Relaxed structures: Fm-3m Co2FeAl(111) on Fm-3m LaBi(100)

5 cells of Co2FeAl(111) on 3 of LaBi(100), with [1-21] along [001]; the film is strained by −0.3% and −4.1% in the plane and +2.4% along its normal. The learned potential PET-MAD placed the film on the substrate, for up to three pairs of terminations. DFT then relaxed up to 6 Å on each side of the interface, with the rest of the substrate held and the rest of the film rigid, and the same atoms of each slab alone.

The interface (20 Al, 12 Bi, 40 Co, 20 Fe and 12 La atoms), relaxed in r2SCAN+rVV10:
104
Lattice="4.6882 4.6882 0 -9.3764 4.6882 0 0 0 38.4" pbc="T T F"
Bi -0.005 0.016 6.98
Bi -4.693 4.704 6.98
Bi -0.005 4.704 6.98
La -2.348 2.364 7.114
La 2.341 2.364 7.114
La -2.348 7.052 7.114
La -0.002 0.012 10.269
Bi -2.351 2.354 10.326
Bi 2.337 2.354 10.326
La -4.69 4.701 10.269
La -0.002 4.701 10.269
Bi -2.351 7.042 10.326
Bi -4.69 4.701 13.542
La -2.338 2.352 13.607
La 2.336 2.366 13.607
Bi -9.363 4.69 13.602
Bi -0.013 4.717 13.605
La -2.35 7.041 13.607
La -4.763 4.631 16.785
La -0.064 0.101 16.949
Bi -2.328 2.463 16.948
Bi -6.93 7.062 16.943
La 0.087 4.637 16.955
Bi -2.453 6.938 17.287
Co -2.208 4.639 18.863
Co -4.761 7.19 18.862
Co 0.844 1.742 18.986
Co 1.721 5.558 18.99
Co -5.767 3.644 19.076
Fe -1.39 2.448 19.676
Fe 2.421 3.32 19.674
Fe -7.977 4.221 19.749
Fe -0.495 6.118 19.745
Fe -4.222 5.18 19.936
Co 0.214 3.968 20.428
Co 3.938 4.927 20.43
Co -3.602 2.996 20.487
Co -6.406 5.799 20.491
Co -2.647 6.756 20.562
Al 0.806 1.788 21.388
Al -1.988 4.569 21.35
Al 1.76 5.521 21.391
Al -4.835 7.413 21.352
Al -5.757 3.645 21.462
Co -1.367 2.417 22.179
Co 2.391 3.348 22.18
Co -7.943 4.288 22.209
Co -0.426 6.149 22.207
Co -4.173 5.229 22.271
Fe -3.54 3.035 23.031
Fe 0.208 3.98 23.016
Fe 3.952 4.924 23.015
Fe -6.368 5.864 23.03
Fe -2.608 6.796 23.034
Co 0.834 1.803 23.845
Co -1.972 4.611 23.841
Co 1.776 5.549 23.845
Co -4.792 7.432 23.842
Co -5.724 3.68 23.873
Al -1.337 2.442 24.674
Al 2.414 3.379 24.674
Al -7.9 4.317 24.674
Al -4.15 5.255 24.674
Al -0.399 6.192 24.674
Co -3.525 3.067 25.509
Co 0.226 4.005 25.509
Co 3.977 4.942 25.509
Co -6.338 5.88 25.509
Co -2.587 6.817 25.509
Fe 0.851 1.817 26.343
Fe -5.712 3.692 26.343
Fe -1.962 4.63 26.343
Fe 1.789 5.567 26.343
Fe -4.775 7.443 26.343
Co -1.337 2.442 27.177
Co 2.414 3.379 27.177
Co -7.9 4.317 27.177
Co -4.15 5.255 27.177
Co -0.399 6.192 27.177
Al -3.525 3.067 28.012
Al 0.226 4.005 28.012
Al 3.977 4.942 28.012
Al -6.338 5.88 28.012
Al -2.587 6.817 28.012
Co 0.851 1.817 28.846
Co -5.712 3.692 28.846
Co -1.962 4.63 28.846
Co 1.789 5.567 28.846
Co -4.775 7.443 28.846
Fe -1.337 2.442 29.68
Fe 2.414 3.379 29.68
Fe -7.9 4.317 29.68
Fe -4.15 5.255 29.68
Fe -0.399 6.192 29.68
Co -3.525 3.067 30.514
Co 0.226 4.005 30.514
Co 3.977 4.942 30.514
Co -6.338 5.88 30.514
Co -2.587 6.817 30.514
Al 0.851 1.817 31.349
Al -5.712 3.692 31.349
Al -1.962 4.63 31.349
Al 1.789 5.567 31.349
Al -4.775 7.443 31.349

The strained slab of Fm-3m Co2FeAl(111) alone (20 Al, 40 Co and 20 Fe atoms), relaxed in r2SCAN+rVV10:
80
Lattice="4.6882 4.6882 0 -9.3764 4.6882 0 0 0 25.6" pbc="T T F"
Co 0.784 1.725 6.654
Co -5.779 3.6 6.654
Co -2.029 4.538 6.654
Co 1.722 5.476 6.654
Co -4.842 7.351 6.654
Fe -1.392 2.362 7.513
Fe 2.359 3.3 7.513
Fe -7.955 4.237 7.513
Fe -4.205 5.175 7.513
Fe -0.454 6.113 7.513
Co -3.571 2.996 8.175
Co 0.18 3.933 8.175
Co 3.93 4.871 8.175
Co -6.384 5.809 8.175
Co -2.634 6.746 8.175
Al 0.814 1.755 9.083
Al -5.749 3.63 9.083
Al -1.999 4.568 9.083
Al 1.752 5.505 9.083
Al -4.812 7.381 9.083
Co -1.363 2.392 9.912
Co 2.388 3.33 9.912
Co -7.926 4.267 9.912
Co -4.175 5.205 9.912
Co -0.425 6.143 9.912
Fe -3.543 3.026 10.74
Fe 0.208 3.964 10.74
Fe 3.958 4.901 10.74
Fe -6.356 5.839 10.74
Fe -2.605 6.777 10.74
Co 0.841 1.784 11.548
Co -5.723 3.659 11.548
Co -1.972 4.597 11.548
Co 1.778 5.534 11.548
Co -4.785 7.41 11.548
Al -1.333 2.424 12.383
Al 2.418 3.362 12.383
Al -7.896 4.299 12.383
Al -4.146 5.237 12.383
Al -0.395 6.174 12.383
Co -3.521 3.049 13.217
Co 0.23 3.987 13.217
Co 3.98 4.924 13.217
Co -6.334 5.862 13.217
Co -2.583 6.8 13.217
Fe 0.855 1.799 14.051
Fe -5.709 3.674 14.051
Fe -1.958 4.612 14.051
Fe 1.793 5.549 14.051
Fe -4.771 7.425 14.051
Co -1.333 2.424 14.886
Co 2.418 3.362 14.886
Co -7.896 4.299 14.886
Co -4.146 5.237 14.886
Co -0.395 6.174 14.886
Al -3.521 3.049 15.72
Al 0.23 3.987 15.72
Al 3.98 4.924 15.72
Al -6.334 5.862 15.72
Al -2.583 6.8 15.72
Co 0.855 1.799 16.554
Co -5.709 3.674 16.554
Co -1.958 4.612 16.554
Co 1.793 5.549 16.554
Co -4.771 7.425 16.554
Fe -1.333 2.424 17.389
Fe 2.418 3.362 17.389
Fe -7.896 4.299 17.389
Fe -4.146 5.237 17.389
Fe -0.395 6.174 17.389
Co -3.521 3.049 18.223
Co 0.23 3.987 18.223
Co 3.98 4.924 18.223
Co -6.334 5.862 18.223
Co -2.583 6.8 18.223
Al 0.855 1.799 19.057
Al -5.709 3.674 19.057
Al -1.958 4.612 19.057
Al 1.793 5.549 19.057
Al -4.771 7.425 19.057

The interface (20 Al, 12 Bi, 40 Co, 20 Fe and 12 La atoms), relaxed in r2SCAN+rVV10:
104
Lattice="4.6882 4.6882 0 -9.3764 4.6882 0 0 0 38.4" pbc="T T F"
Bi -0.005 0.016 6.939
Bi -4.693 4.704 6.939
Bi -0.005 4.704 6.939
La -2.348 2.364 7.073
La 2.341 2.364 7.073
La -2.348 7.052 7.073
La -0.002 0.012 10.228
La -4.69 4.701 10.228
La -0.002 4.701 10.228
Bi -2.351 2.354 10.285
Bi 2.337 2.354 10.285
Bi -2.351 7.042 10.285
Bi -0.013 4.688 13.524
Bi 4.666 4.697 13.526
La 2.329 2.337 13.572
La -2.373 2.351 13.572
Bi -4.708 4.69 13.554
La -2.366 7.033 13.566
La -0.07 4.637 16.801
La 4.612 4.644 16.805
La -4.802 4.609 16.877
Bi -2.465 2.321 16.993
Bi -7.082 6.948 16.988
Bi -2.373 7.026 16.975
Fe -7.392 4.896 19.041
Fe 0.138 6.732 19.036
Fe -0.734 2.863 19.109
Fe 2.792 4.027 19.098
Fe -3.542 5.899 19.139
Co -2.955 3.635 19.624
Co -5.805 6.493 19.62
Co -0.192 0.765 19.821
Co 0.697 4.563 19.823
Co -2.003 7.441 19.753
Al -5.127 4.319 20.505
Al -2.383 1.46 20.591
Al 1.393 2.374 20.588
Al -1.432 5.212 20.572
Al -4.23 8.014 20.572
Co -0.789 3.027 21.45
Co 2.959 3.967 21.445
Co -7.329 4.905 21.418
Co 0.146 6.804 21.416
Co -3.587 5.859 21.453
Fe -0.146 0.846 22.296
Fe -2.96 3.669 22.255
Fe 0.777 4.612 22.296
Fe -5.776 6.487 22.255
Fe -2.013 7.434 22.263
Co -5.133 4.314 23.05
Co -2.331 1.492 23.073
Co 1.421 2.428 23.072
Co -1.395 5.244 23.07
Co -4.203 8.052 23.069
Al -0.759 3.065 23.928
Al 2.995 4.001 23.927
Al -7.314 4.938 23.915
Al -3.568 5.879 23.93
Al 0.179 6.821 23.915
Co -0.119 0.89 24.73
Co -2.932 3.703 24.73
Co 0.819 4.641 24.73
Co -5.744 6.516 24.73
Co -1.994 7.454 24.73
Fe -2.306 1.515 25.565
Fe 1.444 2.453 25.565
Fe -5.119 4.328 25.565
Fe -1.369 5.266 25.565
Fe -4.182 8.079 25.565
Co -0.744 3.078 26.399
Co 3.007 4.016 26.399
Co -7.307 4.953 26.399
Co -3.557 5.891 26.399
Co 0.194 6.829 26.399
Al -0.119 0.89 27.233
Al -2.932 3.703 27.233
Al 0.819 4.641 27.233
Al -5.744 6.516 27.233
Al -1.994 7.454 27.233
Co -2.306 1.515 28.068
Co 1.444 2.453 28.068
Co -5.119 4.328 28.068
Co -1.369 5.266 28.068
Co -4.182 8.079 28.068
Fe -0.744 3.078 28.902
Fe 3.007 4.016 28.902
Fe -7.307 4.953 28.902
Fe -3.557 5.891 28.902
Fe 0.194 6.829 28.902
Co -0.119 0.89 29.736
Co -2.932 3.703 29.736
Co 0.819 4.641 29.736
Co -5.744 6.516 29.736
Co -1.994 7.454 29.736
Al -2.306 1.515 30.57
Al 1.444 2.453 30.57
Al -5.119 4.328 30.57
Al -1.369 5.266 30.57
Al -4.182 8.079 30.57
Co -0.744 3.078 31.405
Co 3.007 4.016 31.405
Co -7.307 4.953 31.405
Co -3.557 5.891 31.405
Co 0.194 6.829 31.405

The strained slab of Fm-3m Co2FeAl(111) alone (20 Al, 40 Co and 20 Fe atoms), relaxed in r2SCAN+rVV10:
80
Lattice="4.6882 4.6882 0 -9.3764 4.6882 0 0 0 25.6" pbc="T T F"
Fe -0.89 2.943 6.713
Fe 2.861 3.881 6.713
Fe -7.454 4.818 6.713
Fe -3.703 5.756 6.713
Fe 0.047 6.694 6.713
Co -0.253 0.768 7.445
Co -3.066 3.581 7.445
Co 0.685 4.518 7.445
Co -5.879 6.394 7.445
Co -2.128 7.331 7.445
Al -2.431 1.403 8.231
Al 1.32 2.341 8.231
Al -5.244 4.216 8.231
Al -1.493 5.154 8.231
Al -4.306 7.967 8.231
Co -0.857 2.977 9.078
Co 2.893 3.915 9.078
Co -7.421 4.853 9.078
Co -3.67 5.79 9.078
Co 0.08 6.728 9.078
Fe -0.225 0.797 9.93
Fe -3.038 3.61 9.93
Fe 0.713 4.548 9.93
Fe -5.851 6.423 9.93
Fe -2.1 7.361 9.93
Co -2.405 1.431 10.726
Co 1.345 2.368 10.726
Co -5.218 4.243 10.726
Co -1.467 5.181 10.726
Co -4.28 7.994 10.726
Al -0.833 3.003 11.573
Al 2.917 3.941 11.573
Al -7.397 4.878 11.573
Al -3.646 5.816 11.573
Al 0.104 6.754 11.573
Co -0.197 0.828 12.383
Co -3.01 3.641 12.383
Co 0.741 4.578 12.383
Co -5.823 6.453 12.383
Co -2.072 7.391 12.383
Fe -2.385 1.453 13.217
Fe 1.366 2.39 13.217
Fe -5.197 4.266 13.217
Fe -1.447 5.203 13.217
Fe -4.26 8.016 13.217
Co -0.822 3.015 14.051
Co 2.929 3.953 14.051
Co -7.385 4.891 14.051
Co -3.635 5.828 14.051
Co 0.116 6.766 14.051
Al -0.197 0.828 14.886
Al -3.01 3.641 14.886
Al 0.741 4.578 14.886
Al -5.823 6.453 14.886
Al -2.072 7.391 14.886
Co -2.385 1.453 15.72
Co 1.366 2.39 15.72
Co -5.197 4.266 15.72
Co -1.447 5.203 15.72
Co -4.26 8.016 15.72
Fe -0.822 3.015 16.554
Fe 2.929 3.953 16.554
Fe -7.385 4.891 16.554
Fe -3.635 5.828 16.554
Fe 0.116 6.766 16.554
Co -0.197 0.828 17.389
Co -3.01 3.641 17.389
Co 0.741 4.578 17.389
Co -5.823 6.453 17.389
Co -2.072 7.391 17.389
Al -2.385 1.453 18.223
Al 1.366 2.39 18.223
Al -5.197 4.266 18.223
Al -1.447 5.203 18.223
Al -4.26 8.016 18.223
Co -0.822 3.015 19.057
Co 2.929 3.953 19.057
Co -7.385 4.891 19.057
Co -3.635 5.828 19.057
Co 0.116 6.766 19.057

The interface (20 Al, 12 Bi, 40 Co, 20 Fe and 12 La atoms), relaxed in r2SCAN+rVV10:
104
Lattice="4.6882 4.6882 0 -9.3764 4.6882 0 0 0 38.4" pbc="T T F"
Bi -0.005 0.016 6.743
Bi -4.693 4.704 6.743
Bi -0.005 4.704 6.743
La -2.348 2.364 6.877
La 2.341 2.364 6.877
La -2.348 7.052 6.877
La -0.002 0.012 10.031
La -4.69 4.701 10.031
La -0.002 4.701 10.031
Bi -2.351 2.354 10.088
Bi 2.337 2.354 10.088
Bi -2.351 7.042 10.088
Bi 0.007 0.016 13.335
Bi 0.012 4.69 13.342
La -2.352 2.355 13.372
Bi -4.705 4.666 13.363
La -7.017 7.029 13.361
La -2.361 7.014 13.379
La -0.038 0.037 16.62
La 0.003 4.614 16.636
Bi -2.417 2.384 16.736
La -4.862 4.49 16.708
Bi -6.949 6.963 16.682
Bi -2.453 6.924 16.759
Al -0.633 2.675 18.998
Al 2.815 3.885 19.007
Al -7.336 4.776 18.991
Al 0.25 6.607 19.009
Al -3.49 5.73 19.069
Co -2.858 3.51 19.657
Co -5.727 6.349 19.666
Co -1.92 7.302 19.708
Co -0.117 0.583 19.811
Co 0.737 4.434 19.83
Fe -5.057 4.171 20.441
Fe -2.301 1.295 20.541
Fe 1.439 2.233 20.549
Fe -1.356 5.079 20.501
Fe -4.157 7.864 20.504
Co -0.728 2.871 21.394
Co 3.018 3.809 21.396
Co -7.261 4.762 21.379
Co -3.51 5.717 21.424
Co 0.228 6.66 21.388
Al -0.079 0.697 22.231
Al -2.887 3.533 22.188
Al 0.846 4.463 22.236
Al -5.698 6.335 22.194
Al -1.935 7.292 22.196
Co -2.26 1.349 23.029
Co 1.497 2.276 23.03
Co -5.057 4.169 23.017
Co -1.321 5.106 23.029
Co -4.124 7.904 23.027
Fe -7.24 4.79 23.85
Fe -0.688 2.919 23.856
Fe 3.068 3.852 23.856
Fe -3.494 5.733 23.861
Fe 0.253 6.675 23.852
Co -0.045 0.743 24.669
Co -2.858 3.556 24.669
Co 0.892 4.493 24.669
Co -5.671 6.369 24.669
Co -1.921 7.306 24.669
Al -2.233 1.368 25.504
Al 1.517 2.306 25.504
Al -5.046 4.181 25.504
Al -1.296 5.119 25.504
Al -4.109 7.931 25.504
Co -0.67 2.931 26.338
Co 3.08 3.868 26.338
Co -7.234 4.806 26.338
Co -3.483 5.744 26.338
Co 0.267 6.681 26.338
Fe -0.045 0.743 27.172
Fe -2.858 3.556 27.172
Fe 0.892 4.493 27.172
Fe -5.671 6.369 27.172
Fe -1.921 7.306 27.172
Co -2.233 1.368 28.006
Co 1.517 2.306 28.006
Co -5.046 4.181 28.006
Co -1.296 5.119 28.006
Co -4.109 7.931 28.006
Al -0.67 2.931 28.841
Al 3.08 3.868 28.841
Al -7.234 4.806 28.841
Al -3.483 5.744 28.841
Al 0.267 6.681 28.841
Co -0.045 0.743 29.675
Co -2.858 3.556 29.675
Co 0.892 4.493 29.675
Co -5.671 6.369 29.675
Co -1.921 7.306 29.675
Fe -2.233 1.368 30.509
Fe 1.517 2.306 30.509
Fe -5.046 4.181 30.509
Fe -1.296 5.119 30.509
Fe -4.109 7.931 30.509
Co -0.67 2.931 31.344
Co 3.08 3.868 31.344
Co -7.234 4.806 31.344
Co -3.483 5.744 31.344
Co 0.267 6.681 31.344

The strained slab of Fm-3m Co2FeAl(111) alone (20 Al, 40 Co and 20 Fe atoms), relaxed in r2SCAN+rVV10:
80
Lattice="4.6882 4.6882 0 -9.3764 4.6882 0 0 0 25.6" pbc="T T F"
Al -0.744 2.827 6.697
Al 3.007 3.764 6.697
Al -7.308 4.702 6.697
Al -3.557 5.64 6.697
Al 0.194 6.577 6.697
Co -0.102 0.657 7.549
Co -2.915 3.47 7.549
Co 0.836 4.408 7.549
Co -5.727 6.283 7.549
Co -1.977 7.221 7.549
Fe -2.28 1.29 8.168
Fe 1.471 2.228 8.168
Fe -5.093 4.103 8.168
Fe -1.342 5.041 8.168
Fe -4.155 7.854 8.168
Co -0.708 2.86 9.123
Co 3.042 3.798 9.123
Co -7.272 4.736 9.123
Co -3.521 5.673 9.123
Co 0.229 6.611 9.123
Al -0.07 0.686 9.933
Al -2.883 3.499 9.933
Al 0.868 4.437 9.933
Al -5.696 6.312 9.933
Al -1.945 7.25 9.933
Co -2.249 1.32 10.745
Co 1.502 2.258 10.745
Co -5.061 4.133 10.745
Co -1.311 5.071 10.745
Co -4.124 7.883 10.745
Fe -0.679 2.889 11.56
Fe 3.072 3.827 11.56
Fe -7.242 4.764 11.56
Fe -3.492 5.702 11.56
Fe 0.259 6.64 11.56
Co -0.044 0.711 12.383
Co -2.857 3.524 12.383
Co 0.894 4.462 12.383
Co -5.67 6.337 12.383
Co -1.919 7.275 12.383
Al -2.232 1.336 13.217
Al 1.519 2.274 13.217
Al -5.045 4.149 13.217
Al -1.294 5.087 13.217
Al -4.107 7.9 13.217
Co -0.669 2.899 14.051
Co 3.082 3.837 14.051
Co -7.232 4.774 14.051
Co -3.482 5.712 14.051
Co 0.269 6.649 14.051
Fe -0.044 0.711 14.886
Fe -2.857 3.524 14.886
Fe 0.894 4.462 14.886
Fe -5.67 6.337 14.886
Fe -1.919 7.275 14.886
Co -2.232 1.336 15.72
Co 1.519 2.274 15.72
Co -5.045 4.149 15.72
Co -1.294 5.087 15.72
Co -4.107 7.9 15.72
Al -0.669 2.899 16.554
Al 3.082 3.837 16.554
Al -7.232 4.774 16.554
Al -3.482 5.712 16.554
Al 0.269 6.649 16.554
Co -0.044 0.711 17.389
Co -2.857 3.524 17.389
Co 0.894 4.462 17.389
Co -5.67 6.337 17.389
Co -1.919 7.275 17.389
Fe -2.232 1.336 18.223
Fe 1.519 2.274 18.223
Fe -5.045 4.149 18.223
Fe -1.294 5.087 18.223
Fe -4.107 7.9 18.223
Co -0.669 2.899 19.057
Co 3.082 3.837 19.057
Co -7.232 4.774 19.057
Co -3.482 5.712 19.057
Co 0.269 6.649 19.057
